Relaxed structures from a DFT study of Al in place of Hf paired with a vacancy of O at the 180° domain wall on (100) in polar orthorhombic (Pca21) Hf0.5Zr0.5O2

They can include metastable forms and reference structures, such as a clean host or a free molecule. Learned potentials proposed many of the starting structures, and made any amorphous part.

The defect with the wall at one place (AlHf31O127Zr32, charge +1), relaxed in r2SCAN+rVV10:
191
Lattice="5.0629 5.039 0 -5.0629 5.039 0 -0.0854 -0.0874 41.9046" pbc="T T T"
Hf -4.933 4.943 0.153
Hf 0.13 4.943 0.153
O -2.809 5.785 0.577
O 2.254 5.785 0.577
O -1.211 3.428 1.244
O -1.211 8.467 1.244
O 1.304 3.595 1.355
O 1.304 8.634 1.355
O -0.459 0.799 1.913
O -0.459 5.838 1.913
Zr -2.401 4.901 2.432
Zr 2.662 4.901 2.432
Hf 0.085 2.566 2.764
Hf 0.085 7.605 2.764
O -3.09 6.647 3.22
O 1.973 6.647 3.22
O -1.156 3.933 3.845
O 3.907 3.933 3.845
O -3.706 3.922 3.986
O 1.357 3.922 3.986
O -0.582 1.556 4.506
O -0.582 6.595 4.506
Zr -2.441 2.542 5.041
Zr -2.441 7.581 5.04
Hf 0.089 4.885 5.38
Hf 0.089 9.924 5.38
O -3.134 5.86 5.876
O 1.929 5.86 5.876
O -1.171 3.513 6.448
O -1.171 8.552 6.448
O 1.344 3.513 6.616
O 1.344 8.552 6.617
O -0.603 0.841 7.131
O -0.603 5.88 7.131
Zr -2.449 4.886 7.663
Zr 2.614 4.886 7.663
Hf 0.075 2.543 7.997
Hf 0.075 7.583 7.998
O -3.157 6.597 8.511
O 1.906 6.597 8.511
O -1.185 3.9 9.068
O 3.878 3.901 9.069
O -3.73 3.905 9.246
O 1.333 3.906 9.244
O -0.619 1.531 9.755
O -0.619 6.57 9.755
Zr -2.465 2.52 10.285
Zr -2.465 7.559 10.284
Hf 0.06 4.867 10.617
Hf 0.061 9.907 10.619
O -3.171 5.847 11.143
O 1.889 5.848 11.144
O -1.197 3.502 11.69
O -1.196 8.539 11.69
O 1.318 3.493 11.871
O 1.318 8.534 11.877
O -0.639 0.828 12.38
O -0.638 5.865 12.383
Zr -2.477 4.871 12.907
Zr 2.585 4.869 12.906
Hf 0.046 2.526 13.239
Hf 0.048 7.561 13.241
O -3.196 6.573 13.773
O 1.873 6.574 13.775
O -1.212 3.877 14.313
O 3.852 3.876 14.311
O -3.755 3.88 14.513
O 1.303 3.895 14.502
O -0.657 1.505 15.007
O -0.655 6.546 15.013
Zr -2.489 2.501 15.531
Zr -2.496 7.539 15.529
Hf 0.028 4.851 15.866
Hf 0.035 9.882 15.859
O -3.203 5.829 16.408
O 1.839 5.851 16.421
O -1.228 3.497 16.927
O -1.221 8.525 16.924
O 1.291 3.47 17.113
O 1.285 8.521 17.176
O -0.689 0.817 17.618
O -0.672 5.856 17.681
Zr 2.568 4.849 18.136
Zr -2.511 4.863 18.177
Hf 0.01 2.491 18.458
Hf 0.036 7.548 18.522
O -3.27 6.526 19.051
O 1.816 6.522 19.113
O -1.231 3.84 19.529
O 3.848 3.856 19.516
O 1.302 3.862 19.69
O -3.767 3.837 19.857
O -0.726 1.526 20.274
O -0.728 6.535 20.393
Zr -2.535 7.537 20.818
Zr -2.511 2.487 20.859
Hf 0.079 4.794 20.964
Hf -0.012 9.893 21.149
O -3.223 5.833 21.721
O 1.648 5.925 21.745
O 3.651 3.69 22.056
O -1.31 3.829 22.2
O 1.188 3.505 22.318
O 1.048 8.559 22.6
O -0.756 0.993 22.839
Zr 2.571 4.915 23.429
Zr -2.678 4.841 23.508
Hf 0.016 2.596 23.774
O -3.216 6.642 24.235
Al 0.349 7.782 24.16
O 1.941 6.722 24.273
O -1.219 3.96 24.793
O -1.117 8.952 24.751
O 1.324 3.981 24.914
O -3.732 3.956 25.093
O -0.503 6.597 25.247
O -0.504 1.642 25.61
Zr -2.435 7.634 25.974
Zr -2.426 2.539 26.123
Hf 0.089 4.92 26.346
Hf -4.96 4.933 26.433
O -2.752 5.798 26.745
O 2.201 5.736 26.751
O 1.241 3.373 27.474
O -1.256 3.679 27.488
O -1.267 8.717 27.465
O 1.253 8.405 27.551
O 0.113 5.844 28.142
O 0.265 0.761 28.24
Zr 2.398 4.906 28.67
Zr -2.627 4.951 28.669
Hf -0.093 2.604 28.989
Hf -0.113 7.657 29.009
O 2.994 6.719 29.343
O -2.103 6.759 29.396
O -3.891 4.029 30.08
O 1.152 4.023 30.052
O -1.351 3.956 30.167
O 3.706 3.97 30.168
O 0.509 1.661 30.746
O 0.535 6.668 30.706
Zr -2.643 2.608 31.26
Zr 2.411 2.605 31.28
Hf -0.111 4.944 31.61
Hf 4.96 4.949 31.606
O -1.969 5.904 32.046
O 3.086 5.903 32.041
O 1.145 3.571 32.657
O 1.151 8.597 32.657
O -1.367 3.573 32.8
O -1.365 8.615 32.801
O 0.567 0.894 33.333
O 0.56 5.937 33.326
Zr -2.641 4.936 33.891
Zr 2.422 4.942 33.887
Hf -0.11 2.6 34.225
Hf -0.109 7.641 34.224
O -1.956 6.667 34.686
O 3.108 6.669 34.687
O -3.912 3.967 35.272
O 1.15 3.967 35.269
O -1.366 3.967 35.424
O 3.696 3.969 35.423
O 0.563 1.597 35.959
O 0.565 6.635 35.956
Zr -2.639 2.586 36.506
Zr 2.424 2.586 36.504
Hf -0.105 4.928 36.845
Hf -0.105 9.966 36.845
O -1.959 5.89 37.317
O 3.104 5.89 37.317
O 1.153 3.559 37.894
O 1.152 8.597 37.895
O -1.368 3.539 38.025
O -1.368 8.578 38.024
O 0.531 0.855 38.614
O 0.531 5.895 38.613
Zr -2.616 4.915 39.119
Zr 2.446 4.914 39.119
Hf -0.137 2.585 39.454
Hf -0.137 7.624 39.454
O -2.09 6.718 39.905
O 2.973 6.718 39.905
O -3.835 3.861 40.524
O 1.228 3.861 40.524
O -1.292 4.074 40.626
O 3.77 4.074 40.626
O 0.205 1.665 41.261
O 0.205 6.704 41.261
Zr -2.629 2.524 41.732
Zr 2.433 2.524 41.732

The defect with the wall at one place (AlHf31O127Zr32, charge +1), relaxed in r2SCAN+rVV10:
191
Lattice="5.0629 5.039 0 -5.0629 5.039 0 -0.0854 -0.0874 41.9046" pbc="T T T"
Hf -4.935 4.936 0.154
Hf 0.128 4.936 0.154
O -2.81 5.781 0.577
O 2.253 5.781 0.577
O -1.211 3.425 1.244
O -1.211 8.464 1.244
O 1.304 3.59 1.356
O 1.304 8.629 1.356
O -0.459 0.795 1.914
O -0.459 5.835 1.914
Zr -2.401 4.899 2.433
Zr 2.662 4.899 2.433
Hf 0.086 2.563 2.764
Hf 0.086 7.602 2.764
O -3.089 6.646 3.221
O 1.974 6.645 3.221
O -1.154 3.932 3.845
O 3.909 3.932 3.845
O -3.705 3.921 3.987
O 1.358 3.921 3.986
O -0.58 1.556 4.507
O -0.58 6.595 4.507
Zr -2.439 2.544 5.041
Zr -2.439 7.582 5.041
Hf 0.091 4.885 5.38
Hf 0.091 9.924 5.381
O -3.132 5.861 5.877
O 1.931 5.861 5.877
O -1.168 3.515 6.448
O -1.168 8.554 6.448
O 1.347 3.515 6.616
O 1.348 8.554 6.617
O -0.599 0.844 7.131
O -0.599 5.883 7.132
Zr -2.446 4.889 7.664
Zr 2.617 4.889 7.663
Hf 0.079 2.546 7.998
Hf 0.079 7.585 7.998
O -3.152 6.602 8.511
O 1.912 6.602 8.512
O -1.18 3.905 9.068
O 3.883 3.906 9.069
O -3.725 3.91 9.246
O 1.338 3.911 9.244
O -0.614 1.537 9.755
O -0.614 6.576 9.756
Zr -2.459 2.526 10.285
Zr -2.459 7.566 10.285
Hf 0.067 4.873 10.617
Hf 0.067 9.913 10.619
O -3.164 5.853 11.143
O 1.895 5.855 11.144
O -1.19 3.51 11.69
O -1.189 8.547 11.691
O 1.325 3.5 11.871
O 1.325 8.542 11.877
O -0.631 0.837 12.38
O -0.631 5.874 12.383
Zr -2.469 4.88 12.907
Zr 2.592 4.878 12.906
Hf 0.054 2.535 13.239
Hf 0.056 7.569 13.241
O -3.188 6.583 13.773
O 1.881 6.583 13.776
O -1.203 3.887 14.313
O 3.862 3.886 14.311
O -3.746 3.889 14.514
O 1.312 3.906 14.502
O -0.648 1.515 15.006
O -0.647 6.557 15.013
Zr -2.479 2.513 15.532
Zr -2.486 7.551 15.53
Hf 0.038 4.864 15.866
Hf 0.045 9.893 15.86
O -3.194 5.842 16.409
O 1.847 5.865 16.422
O -1.217 3.51 16.926
O -1.21 8.537 16.924
O 1.303 3.484 17.113
O 1.296 8.536 17.18
O -0.681 0.833 17.613
O -0.662 5.871 17.681
Zr 2.579 4.864 18.136
Zr -2.499 4.878 18.18
Hf 0.021 2.504 18.454
Hf 0.048 7.562 18.525
O -3.26 6.541 19.052
O 1.824 6.533 19.115
O -1.218 3.854 19.526
O 3.86 3.872 19.516
O 1.312 3.877 19.694
O -3.754 3.847 19.87
O -0.715 1.535 20.258
O -0.728 6.55 20.391
Zr -2.527 7.556 20.82
Zr -2.487 2.494 20.861
Hf 0.086 4.815 20.964
Hf -0.005 9.907 21.151
O -3.228 5.862 21.731
O 1.644 5.953 21.747
O 3.654 3.713 22.057
O -1.311 3.856 22.194
O 1.194 3.538 22.329
O 1.041 8.59 22.625
O -0.786 1.047 22.806
Zr 2.572 4.946 23.433
Zr -2.68 4.861 23.514
Hf 0.019 2.62 23.77
Al 0.342 7.804 24.183
O -3.243 6.645 24.255
O 1.899 6.716 24.299
O 3.968 3.97 24.748
O -1.197 4.012 24.788
O 1.35 3.984 24.952
O -3.713 3.955 25.126
O -0.58 6.615 25.232
O -0.593 1.635 25.54
Zr -2.418 7.665 25.991
Zr -2.402 2.582 26.136
Hf -4.979 4.991 26.445
Hf 0.092 4.975 26.364
O -3.081 5.93 26.842
O 1.944 5.896 26.856
O -1.155 3.635 27.445
O -1.173 8.643 27.408
O 1.339 3.567 27.532
O -3.715 3.59 27.614
O -0.499 5.971 28.102
O -0.509 0.892 28.207
Zr -2.451 4.984 28.679
Zr 2.592 4.951 28.685
Hf 0.142 2.652 29.003
Hf 0.121 7.688 29.012
O -2.837 6.837 29.362
O 2.2 6.809 29.364
O -1.27 3.865 30.099
O 3.788 3.868 30.107
O -3.816 4.194 30.146
O 1.239 4.191 30.128
O 0.218 1.754 30.845
O 0.182 6.778 30.834
Zr -2.66 2.613 31.288
Zr 2.407 2.604 31.3
Hf -0.117 4.943 31.621
Hf 4.952 4.953 31.616
O -2.091 5.84 31.997
O 2.974 5.848 31.992
O 1.157 3.525 32.687
O 1.155 8.558 32.688
O -1.361 3.576 32.795
O -1.36 8.62 32.796
O 0.518 0.851 33.362
O 0.516 5.891 33.358
Zr -2.655 4.919 33.895
Zr 2.409 4.923 33.891
Hf -0.115 2.588 34.228
Hf -0.117 7.629 34.227
O -1.982 6.666 34.666
O 3.083 6.667 34.668
O -3.919 3.957 35.284
O 1.144 3.958 35.282
O -1.372 3.954 35.423
O 3.69 3.954 35.423
O 0.548 1.59 35.965
O 0.549 6.629 35.964
Zr -2.647 2.575 36.506
Zr 2.416 2.576 36.505
Hf -0.11 4.915 36.847
Hf -0.111 9.954 36.848
O -1.97 5.876 37.31
O 3.093 5.876 37.311
O 1.149 3.546 37.899
O 1.149 8.585 37.899
O -1.372 3.528 38.025
O -1.372 8.567 38.025
O 0.522 0.843 38.616
O 0.522 5.882 38.616
Zr -2.621 4.905 39.12
Zr 2.442 4.905 39.12
Hf -0.14 2.576 39.455
Hf -0.14 7.615 39.455
O -2.096 6.71 39.904
O 2.967 6.71 39.904
O -3.838 3.853 40.527
O 1.225 3.853 40.526
O -1.295 4.066 40.626
O 3.768 4.066 40.626
O 0.198 1.659 41.263
O 0.198 6.698 41.263
Zr -2.629 2.519 41.732
Zr 2.434 2.519 41.733
